Relaxed crystal structures

SrMnO3 (C2221), relaxed in r2SCAN:
{"group": "C222_1", "cell": {"a": 5.441, "b": 9.419, "c": 9.048}, "sites": [["Sr", "4a", 0.0129, 0, 0], ["Sr", "4b", 0, 0.3349, 0.25], ["Mn", "8c", 0.9879, 0.333, 0.613], ["O", "4a", 0.5262, 0, 0], ["O", "8c", 0.2237, 0.2499, 0.49], ["O", "4b", 0, 0.8193, 0.25], ["O", "8c", 0.2278, 0.409, 0.7409]]}

SrMnAs2 (Imm2), relaxed in r2SCAN:
{"group": "Imm2", "cell": {"a": 22.255, "b": 4.046, "c": 4.153}, "sites": [["Sr", "4c", 0.11, 0, 0], ["Mn", "4c", 0.251, 0, 0.5007], ["As", "4c", 0.3182, 0, 0.0007], ["As", "2a", 0, 0, 0.4862], ["As", "2b", 0, 0.5, 0.1012]]}

SrCaMn2P4 (Amm2), relaxed in r2SCAN:
{"group": "Amm2", "cell": {"a": 5.543, "b": 20.853, "c": 5.672}, "sites": [["Ca", "4d", 0, 0.1139, 0], ["Sr", "4e", 0.5, 0.1049, 0.5054], ["Mn", "8f", 0.25, 0.2499, 0.255], ["P", "4d", 0, 0.3181, 0.0052], ["P", "4e", 0.5, 0.3176, 0.5048], ["P", "4c", 0.2027, 0, 0.2227], ["P", "4c", 0.297, 0, 0.8427]]}

BaSrMn2P4 (Amm2), relaxed in r2SCAN:
{"group": "Amm2", "cell": {"a": 5.704, "b": 22.355, "c": 5.736}, "sites": [["Ba", "4d", 0, 0.1165, 0], ["Sr", "4e", 0.5, 0.1027, 0.5105], ["Mn", "8f", 0.2519, 0.2499, 0.2507], ["P", "4d", 0, 0.3119, 0.0006], ["P", "4e", 0.5, 0.312, 0.5008], ["P", "4c", 0.2011, 0, 0.2313], ["P", "4c", 0.3038, 0, 0.8525]]}

SrCaMn2P4 (Amm2), relaxed in r2SCAN:
{"group": "Amm2", "cell": {"a": 5.568, "b": 21.189, "c": 5.589}, "sites": [["Sr", "4d", 0, 0.1157, 0], ["Ca", "4e", 0.5, 0.1018, 0.5112], ["Mn", "8f", 0.252, 0.2499, 0.2529], ["P", "4d", 0, 0.3171, 0.0028], ["P", "4e", 0.5, 0.3174, 0.503], ["P", "4c", 0.2061, 0, 0.2344], ["P", "4c", 0.2996, 0, 0.8419]]}
